Relaxed structures: BaRhAl6

One point defect at a time was put into BaRhAl6: Rh-on-Al antisite (next to 5 Al); Al vacancy (next to 3 Al and 2 Rh); Rh vacancy. The perfect cell has 32 atoms. Its lattice was held, and the atoms relaxed.

BaRhAl6 (P4/mmm), relaxed in optPBE-vdW (VASP):
{"group": "P4/mmm", "cell": {"a": 4.402, "c": 8.607}, "sites": [["Al", "2h", 0.5, 0.5, 0.1547], ["Al", "4i", 0, 0.5, 0.3426], ["Ba", "1a", 0, 0, 0], ["Rh", "1b", 0, 0, 0.5]]}

A neutral Rh-on-Al antisite (next to 5 Al) in BaRhAl6 (P4/mmm), 32-atom cell, relaxed in r2SCAN (our DFT code):
{"group": "I4mm", "cell": {"a": 8.735, "c": 17.181}, "sites": [["Al", "2a", 0, 0, 0.1778], ["Al", "2a", 0, 0, 0.6726], ["Al", "2a", 0, 0, 0.8264], ["Al", "4b", 0, 0.5, 0.1726], ["Al", "4b", 0, 0.5, 0.3298], ["Al", "8d", 0, 0.2321, 0.42], ["Al", "8d", 0, 0.2487, 0.9215], ["Al", "8d", 0, 0.2491, 0.078], ["Al", "8d", 0, 0.2502, 0.5778], ["Ba", "8c", 0.2482, 0.2482, 0.2501], ["Rh", "2a", 0, 0, 0.3311], ["Rh", "8c", 0.2499, 0.2499, 0.4995]]}

A neutral Rh-on-Al antisite (next to 5 Al) in BaRhAl6 (P4/mmm), 32-atom cell, relaxed in PBEsol (our DFT code):
{"group": "I4mm", "cell": {"a": 8.658, "c": 17.131}, "sites": [["Al", "2a", 0, 0, 0.1804], ["Al", "2a", 0, 0, 0.6735], ["Al", "2a", 0, 0, 0.8254], ["Al", "4b", 0, 0.5, 0.1737], ["Al", "4b", 0, 0.5, 0.3282], ["Al", "8d", 0, 0.234, 0.419], ["Al", "8d", 0, 0.2485, 0.0789], ["Al", "8d", 0, 0.2495, 0.9211], ["Al", "8d", 0, 0.2503, 0.578], ["Ba", "8c", 0.2484, 0.2484, 0.2501], ["Rh", "2a", 0, 0, 0.3306], ["Rh", "8c", 0.2499, 0.2499, 0.9996]]}

A neutral Rh-on-Al antisite (next to 5 Al) in BaRhAl6 (P4/mmm), 32-atom cell, relaxed in optPBE-vdW (VASP):
{"group": "I4mm", "cell": {"a": 8.805, "c": 17.213}, "sites": [["Al", "2a", 0, 0, 0.1789], ["Al", "2a", 0, 0, 0.6726], ["Al", "2a", 0, 0, 0.8262], ["Al", "4b", 0, 0.5, 0.1729], ["Al", "4b", 0, 0.5, 0.3294], ["Al", "8d", 0, 0.2333, 0.4193], ["Al", "8d", 0, 0.2488, 0.0787], ["Al", "8d", 0, 0.2492, 0.9208], ["Al", "8d", 0, 0.2503, 0.5784], ["Ba", "8c", 0.2485, 0.2485, 0.2498], ["Rh", "2a", 0, 0, 0.3313], ["Rh", "8c", 0.25, 0.25, 0.4996]]}

A neutral Al vacancy (next to 3 Al and 2 Rh) in BaRhAl6 (P4/mmm), 32-atom cell, relaxed in r2SCAN (our DFT code):
{"group": "Imm2", "cell": {"a": 8.735, "b": 8.735, "c": 17.181}, "sites": [["Al", "2a", 0, 0, 0.0786], ["Al", "2a", 0, 0, 0.5676], ["Al", "2a", 0, 0, 0.9218], ["Al", "2b", 0, 0.5, 0.0755], ["Al", "2b", 0, 0.5, 0.4248], ["Al", "2b", 0, 0.5, 0.5802], ["Al", "2b", 0, 0.5, 0.9171], ["Al", "4d", 0, 0.2442, 0.6712], ["Al", "4d", 0, 0.2446, 0.3342], ["Al", "4d", 0, 0.2487, 0.1741], ["Al", "4d", 0, 0.2497, 0.8253], ["Al", "8e", 0.2435, 0.2478, 0.9229], ["Al", "8e", 0.249, 0.2485, 0.5783], ["Ba", "4c", 0.2469, 0.5, 0.2515], ["Ba", "4c", 0.2471, 0.5, 0.7468], ["Rh", "4c", 0.2413, 0.5, 0.9998], ["Rh", "4c", 0.2493, 0, 0.0013]]}

A neutral Al vacancy (next to 3 Al and 2 Rh) in BaRhAl6 (P4/mmm), 32-atom cell, relaxed in PBEsol (our DFT code):
{"group": "Imm2", "cell": {"a": 8.658, "b": 8.658, "c": 17.131}, "sites": [["Al", "2a", 0, 0, 0.0792], ["Al", "2a", 0, 0, 0.5654], ["Al", "2a", 0, 0, 0.9214], ["Al", "2b", 0, 0.5, 0.077], ["Al", "2b", 0, 0.5, 0.4234], ["Al", "2b", 0, 0.5, 0.5803], ["Al", "2b", 0, 0.5, 0.9165], ["Al", "4d", 0, 0.2341, 0.3344], ["Al", "4d", 0, 0.241, 0.6715], ["Al", "4d", 0, 0.2475, 0.1764], ["Al", "4d", 0, 0.2485, 0.8238], ["Al", "8e", 0.2431, 0.2484, 0.9225], ["Al", "8e", 0.2497, 0.2515, 0.0789], ["Ba", "4c", 0.2443, 0.5, 0.7454], ["Ba", "4c", 0.2447, 0.5, 0.2527], ["Rh", "4c", 0.2409, 0.5, 0.9996], ["Rh", "4c", 0.2493, 0, 0.0012]]}

A neutral Al vacancy (next to 3 Al and 2 Rh) in BaRhAl6 (P4/mmm), 32-atom cell, relaxed in optPBE-vdW (VASP):
{"group": "Imm2", "cell": {"a": 8.805, "b": 8.805, "c": 17.213}, "sites": [["Al", "2a", 0, 0, 0.0791], ["Al", "2a", 0, 0, 0.5656], ["Al", "2a", 0, 0, 0.9212], ["Al", "2b", 0, 0.5, 0.0773], ["Al", "2b", 0, 0.5, 0.4236], ["Al", "2b", 0, 0.5, 0.5804], ["Al", "2b", 0, 0.5, 0.9167], ["Al", "4d", 0, 0.2416, 0.334], ["Al", "4d", 0, 0.2438, 0.671], ["Al", "4d", 0, 0.2484, 0.1748], ["Al", "4d", 0, 0.2493, 0.8252], ["Al", "8e", 0.2451, 0.2495, 0.9223], ["Al", "8e", 0.2497, 0.2492, 0.579], ["Ba", "4c", 0.2464, 0.5, 0.7467], ["Ba", "4c", 0.2467, 0.5, 0.2516], ["Rh", "4c", 0.2401, 0.5, 0.0005], ["Rh", "4c", 0.2493, 0, 0.001]]}

A neutral Rh vacancy in BaRhAl6 (P4/mmm), 32-atom cell, relaxed in r2SCAN (our DFT code):
{"group": "I4/mmm", "cell": {"a": 8.735, "c": 17.181}, "sites": [["Al", "16m", 0.249, 0.249, 0.1714], ["Al", "16n", 0, 0.2488, 0.4214], ["Al", "16n", 0, 0.2579, 0.0801], ["Ba", "4d", 0, 0.5, 0.25], ["Ba", "4e", 0, 0, 0.253], ["Rh", "2b", 0, 0, 0.5], ["Rh", "4c", 0, 0.5, 0]]}

A neutral Rh vacancy in BaRhAl6 (P4/mmm), 32-atom cell, relaxed in PBEsol (our DFT code):
{"group": "I4/mmm", "cell": {"a": 8.658, "c": 17.131}, "sites": [["Al", "16m", 0.249, 0.249, 0.1727], ["Al", "16n", 0, 0.2491, 0.421], ["Al", "16n", 0, 0.2533, 0.0797], ["Ba", "4d", 0, 0.5, 0.25], ["Ba", "4e", 0, 0, 0.2537], ["Rh", "2b", 0, 0, 0.5], ["Rh", "4c", 0, 0.5, 0]]}

A neutral Rh vacancy in BaRhAl6 (P4/mmm), 32-atom cell, relaxed in optPBE-vdW (VASP):
{"group": "I4/mmm", "cell": {"a": 8.805, "c": 17.213}, "sites": [["Al", "16m", 0.2493, 0.2493, 0.1717], ["Al", "16n", 0, 0.249, 0.4208], ["Al", "16n", 0, 0.2553, 0.0802], ["Ba", "4d", 0, 0.5, 0.25], ["Ba", "4e", 0, 0, 0.2529], ["Rh", "2b", 0, 0, 0.5], ["Rh", "4c", 0, 0.5, 0]]}
